Relaxed structures from a DFT study of Ge on Ga's site at the intrinsic stacking fault on (111) in GaN (F-43m)

They can include metastable forms and reference structures, such as a clean host or a free molecule. Learned potentials proposed many of the starting structures, and made any amorphous part.

A guest at one site (Ga95GeN96, charge +1), relaxed in r2SCAN:
192
Lattice="9.543 -5.5097 0 0 11.0193 0 0 0 20.7713" pbc="T T T"
Ga 4.775 -2.758 0.008
Ga 7.948 -2.752 0.009
Ga 3.2 -0.01 0.005
Ga 6.367 -0.001 0.008
Ga 1.591 2.777 0.005
Ga 4.777 2.758 0.009
Ga 7.95 2.752 0.008
Ga -0.001 5.514 0.008
Ga 3.183 5.514 0.008
Ga 6.358 5.509 0.008
Ga 9.525 5.499 0.005
Ga 1.591 8.26 0.009
N 4.77 -2.754 1.949
N 7.952 -2.754 1.95
N 0.007 0.004 1.938
N 3.175 0.004 1.938
N 6.361 0.002 1.949
N 1.591 2.747 1.938
N 4.773 2.756 1.95
N 7.955 2.756 1.949
N 0 5.508 1.949
N 3.182 5.508 1.949
N 6.364 5.511 1.949
N 1.591 8.264 1.95
Ga 6.361 -3.672 2.605
Ga 9.541 -3.671 2.602
Ga 4.771 -0.917 2.601
Ga 7.952 -0.917 2.605
Ga 3.184 1.838 2.602
Ga 6.364 1.838 2.605
Ga 1.591 4.591 2.601
Ga 4.773 4.592 2.605
Ga 7.954 4.592 2.601
Ga 0.001 7.345 2.605
Ga 3.181 7.345 2.605
Ga 1.591 10.098 2.602
N 6.362 -3.672 4.548
N 1.591 -0.917 4.545
N 4.769 -0.916 4.544
N 7.952 -0.918 4.548
N 0.001 1.837 4.545
N 3.181 1.837 4.545
N 6.363 1.837 4.548
N 1.591 4.589 4.544
N 4.773 4.592 4.548
N 7.956 4.593 4.544
N 0.001 7.346 4.548
N 3.181 7.346 4.548
Ga 7.953 -4.59 5.198
Ga 3.181 -1.837 5.198
Ga 6.361 -1.835 5.198
Ga 1.591 0.919 5.198
Ga 4.772 0.919 5.198
Ga 7.953 0.919 5.2
Ga 0 3.673 5.198
Ga 3.182 3.673 5.198
Ga 6.364 3.674 5.198
Ga 1.591 6.426 5.198
Ga 4.772 6.428 5.2
Ga 0.001 9.183 5.198
N 7.953 -4.591 7.145
N 3.181 -1.836 7.145
N 6.362 -1.836 7.145
N 1.591 0.919 7.145
N 4.772 0.919 7.145
N 7.953 0.919 7.147
N 0.001 3.673 7.145
N 3.182 3.673 7.145
N 6.363 3.674 7.145
N 1.591 6.427 7.145
N 4.772 6.428 7.147
N 0.001 9.183 7.145
Ga 4.772 -2.754 7.794
Ga 7.953 -2.754 7.793
Ga 0.001 0 7.794
Ga 3.182 0 7.794
Ga 6.362 0 7.794
Ga 1.591 2.755 7.794
Ga 4.773 2.755 7.793
Ga 7.953 2.755 7.794
Ga 0.001 5.51 7.794
Ga 3.181 5.51 7.794
Ga 6.363 5.51 7.794
Ga 1.591 8.264 7.793
N 4.772 -2.754 9.744
N 7.953 -2.755 9.743
N 0 0 9.743
N 3.182 0 9.743
N 6.362 0 9.744
N 1.591 2.755 9.744
N 4.772 2.755 9.743
N 7.953 2.756 9.744
N 0.001 5.51 9.744
N 3.181 5.51 9.744
N 6.363 5.51 9.744
N 1.591 8.265 9.743
Ga 7.953 -4.591 10.384
Ga 3.182 -1.837 10.384
Ga 6.363 -1.837 10.385
Ga 1.591 0.919 10.384
Ga 4.772 0.919 10.384
Ga 7.953 0.919 10.384
Ga 0 3.674 10.384
Ga 3.182 3.674 10.384
Ga 6.362 3.673 10.385
Ga 1.591 6.429 10.385
Ga 4.772 6.428 10.384
Ga 0 9.183 10.384
N 7.952 -4.591 12.339
N 3.182 -1.837 12.339
N 6.365 -1.838 12.34
N 1.591 0.919 12.339
N 4.773 0.918 12.339
N 7.953 0.919 12.336
N 0 3.674 12.339
N 3.182 3.674 12.339
N 6.36 3.672 12.34
N 1.591 6.431 12.34
N 4.772 6.428 12.336
N 0 9.182 12.339
Ga 4.774 -2.756 12.974
Ga 7.955 -2.755 12.976
Ga 3.183 -0.001 12.969
Ga 6.364 0 12.974
Ga 1.591 2.757 12.969
Ga 4.77 2.754 12.976
Ga 7.951 2.754 12.974
Ga 0 5.512 12.974
Ga 3.182 5.512 12.974
Ga 6.361 5.509 12.974
Ga 9.542 5.509 12.969
Ga 1.591 8.267 12.976
N 4.775 -2.756 14.931
N 7.96 -2.759 14.942
N 3.184 -0.001 14.932
N 6.365 -0.002 14.931
N 1.591 2.758 14.932
N 4.764 2.751 14.942
N 7.95 2.754 14.931
N 0.001 5.513 14.931
N 3.181 5.513 14.931
N 6.36 5.508 14.931
N 9.541 5.509 14.932
N 1.591 8.273 14.942
Ga 1.591 -0.911 15.553
Ga 4.778 -0.922 15.569
Ga 7.956 -0.917 15.571
Ga 0.007 1.833 15.553
Ga 3.175 1.833 15.553
Ga 6.362 1.833 15.571
Ga 9.541 1.839 15.571
Ga 1.591 4.599 15.569
Ga 4.768 4.593 15.571
Ga 7.947 4.588 15.569
Ga 3.184 7.349 15.571
Ga 6.363 7.343 15.571
N 6.373 -3.676 17.526
N 1.591 -0.857 17.549
N 4.774 -0.919 17.525
N 7.961 -0.926 17.526
N 0.053 1.806 17.549
N 3.129 1.806 17.549
N 6.352 1.834 17.526
N 1.591 4.595 17.525
N 4.764 4.584 17.526
N 7.951 4.59 17.525
N 0.003 7.357 17.526
N 3.179 7.357 17.526
Ga 3.201 -1.84 18.185
Ga 6.368 -1.84 18.178
Ge 1.591 0.919 18.176
Ga 4.785 0.903 18.185
Ga 7.953 0.919 18.175
Ga 0.007 3.692 18.185
Ga 3.175 3.692 18.185
Ga 6.357 3.67 18.178
Ga 9.524 3.67 18.185
Ga 1.591 6.435 18.178
Ga 4.772 6.428 18.175
Ga 7.94 6.413 18.185
N 7.954 -4.589 20.123
N 3.179 -1.837 20.123
N 6.361 -1.836 20.123
N 1.591 0.919 20.058
N 4.771 0.921 20.123
N 7.953 0.919 20.121
N -0.001 3.672 20.123
N 3.183 3.672 20.123
N 6.364 3.674 20.123
N 1.591 6.427 20.123
N 4.772 6.428 20.121
N 0.003 9.183 20.123

A guest at one site (Ga95GeN96, charge +1), relaxed in r2SCAN:
192
Lattice="9.543 -5.5097 0 0 11.0193 0 0 0 20.7713" pbc="T T T"
Ga 4.777 -2.757 0.004
Ga 7.959 -2.735 0.011
Ge 0 0.001 0.002
Ga 3.194 -0.014 0.011
Ga 6.362 0.001 0.001
Ga 1.584 2.775 0.011
Ga 4.766 2.753 0.004
Ga 7.933 2.753 0.011
Ga 0 5.517 0.004
Ga 3.181 5.511 0.001
Ga 6.349 5.496 0.011
Ga 1.61 8.262 0.011
N 4.77 -2.753 1.949
N 7.951 -2.755 1.949
N 0 0.001 1.884
N 3.18 0.003 1.949
N 6.362 0.001 1.947
N 1.592 2.755 1.949
N 4.772 2.757 1.949
N 7.954 2.756 1.949
N 0 5.51 1.949
N 3.181 5.511 1.947
N 6.363 5.513 1.949
N 1.588 8.265 1.949
Ga 6.357 -3.669 2.607
Ga 1.609 -0.928 2.602
Ga 4.776 -0.918 2.605
Ga 7.951 -0.913 2.605
Ga 3.185 1.84 2.607
Ga 6.359 1.835 2.605
Ga 0 1.859 2.602
Ga 1.592 4.597 2.605
Ga 4.767 4.591 2.605
Ga 7.934 4.582 2.602
Ga 0 7.342 2.607
Ga 3.184 7.344 2.605
N 6.361 -3.671 4.547
N 1.584 -0.913 4.535
N 4.77 -0.916 4.547
N 7.952 -0.919 4.547
N 0 1.83 4.535
N 3.182 1.838 4.547
N 6.364 1.838 4.547
N 1.591 4.591 4.547
N 4.773 4.594 4.547
N 7.959 4.596 4.535
N 0 7.346 4.547
N 3.179 7.348 4.547
Ga 7.95 -4.589 5.199
Ga 3.18 -1.835 5.198
Ga 6.361 -1.835 5.202
Ga 1.593 0.921 5.199
Ga 4.773 0.92 5.202
Ga 7.953 0.918 5.202
Ga 0 3.673 5.198
Ga 3.182 3.675 5.202
Ga 6.363 3.675 5.198
Ga 1.59 6.428 5.202
Ga 4.77 6.43 5.202
Ga 0 9.181 5.199
N 7.953 -4.59 7.141
N 3.178 -1.834 7.141
N 6.361 -1.835 7.145
N 1.59 0.919 7.141
N 4.772 0.92 7.145
N 7.953 0.919 7.145
N 0 3.671 7.141
N 3.182 3.674 7.145
N 6.364 3.676 7.141
N 1.59 6.428 7.145
N 4.771 6.43 7.145
N 0 9.185 7.141
Ga 4.77 -2.753 7.796
Ga 7.952 -2.754 7.796
Ga 0 0.001 7.796
Ga 3.181 0.002 7.796
Ga 6.362 0.001 7.798
Ga 1.591 2.756 7.796
Ga 4.773 2.757 7.796
Ga 7.953 2.756 7.796
Ga 0 5.509 7.796
Ga 3.181 5.511 7.798
Ga 6.362 5.512 7.796
Ga 1.59 8.265 7.796
N 4.771 -2.753 9.742
N 7.953 -2.754 9.742
N 0 0.001 9.741
N 3.181 0.001 9.742
N 6.362 0.001 9.743
N 1.59 2.756 9.742
N 4.772 2.757 9.742
N 7.953 2.756 9.742
N 0 5.51 9.742
N 3.181 5.511 9.743
N 6.362 5.511 9.742
N 1.59 8.266 9.742
Ga 7.952 -4.59 10.388
Ga 3.181 -1.835 10.389
Ga 6.362 -1.836 10.388
Ga 1.59 0.919 10.388
Ga 4.771 0.92 10.388
Ga 7.953 0.919 10.388
Ga 0 3.674 10.389
Ga 3.181 3.674 10.388
Ga 6.362 3.674 10.389
Ga 1.59 6.429 10.388
Ga 4.771 6.43 10.388
Ga 0 9.184 10.388
N 7.952 -4.59 12.338
N 3.181 -1.836 12.339
N 6.362 -1.836 12.337
N 1.59 0.919 12.338
N 4.771 0.92 12.337
N 7.953 0.92 12.337
N 0 3.675 12.339
N 3.181 3.674 12.337
N 6.361 3.674 12.339
N 1.59 6.429 12.337
N 4.772 6.429 12.337
N 0 9.184 12.338
Ga 4.772 -2.754 12.978
Ga 7.952 -2.753 12.977
Ga 0 0.001 12.977
Ga 3.181 0.001 12.977
Ga 6.362 0.001 12.976
Ga 1.591 2.756 12.977
Ga 4.77 2.755 12.978
Ga 7.952 2.755 12.977
Ga 0 5.512 12.978
Ga 3.181 5.511 12.976
Ga 6.361 5.511 12.977
Ga 1.59 8.265 12.977
N 4.774 -2.755 14.935
N 7.952 -2.753 14.934
N 0 0.001 14.934
N 3.182 0.001 14.934
N 6.362 0.001 14.931
N 1.591 2.757 14.934
N 4.769 2.755 14.935
N 7.952 2.755 14.934
N 0 5.514 14.935
N 3.181 5.511 14.931
N 6.361 5.511 14.934
N 1.591 8.265 14.934
Ga 6.363 -3.673 15.574
Ga 1.592 -0.918 15.567
Ga 4.773 -0.918 15.572
Ga 7.952 -0.915 15.572
Ga 0 1.84 15.567
Ga 3.179 1.837 15.574
Ga 6.36 1.836 15.572
Ga 1.591 4.595 15.572
Ga 4.769 4.592 15.572
Ga 7.95 4.591 15.567
Ga 0 7.349 15.574
Ga 3.183 7.346 15.572
N 6.369 -3.676 17.539
N 1.592 -0.918 17.53
N 4.774 -0.919 17.528
N 7.953 -0.914 17.528
N 0 1.84 17.53
N 3.173 1.833 17.539
N 6.359 1.837 17.528
N 1.59 4.596 17.528
N 4.769 4.59 17.528
N 7.95 4.591 17.53
N 3.184 7.346 17.528
N 0 7.356 17.539
Ga 7.959 -4.594 18.151
Ga 3.187 -1.839 18.166
Ga 6.365 -1.834 18.169
Ga 1.584 0.916 18.151
Ga 4.771 0.916 18.169
Ga 7.949 0.922 18.169
Ga 0 3.682 18.166
Ga 3.177 3.676 18.169
Ga 6.355 3.671 18.166
Ga 1.593 6.431 18.169
Ga 4.772 6.425 18.169
Ga 0 9.191 18.151
N 8.005 -4.621 20.146
N 3.183 -1.837 20.122
N 6.37 -1.843 20.123
N 1.538 0.889 20.146
N 4.761 0.916 20.123
N 7.955 0.93 20.123
N 0 3.677 20.122
N 3.173 3.666 20.123
N 6.359 3.673 20.122
N 1.588 6.44 20.123
N 4.782 6.426 20.123
N 0 9.245 20.146
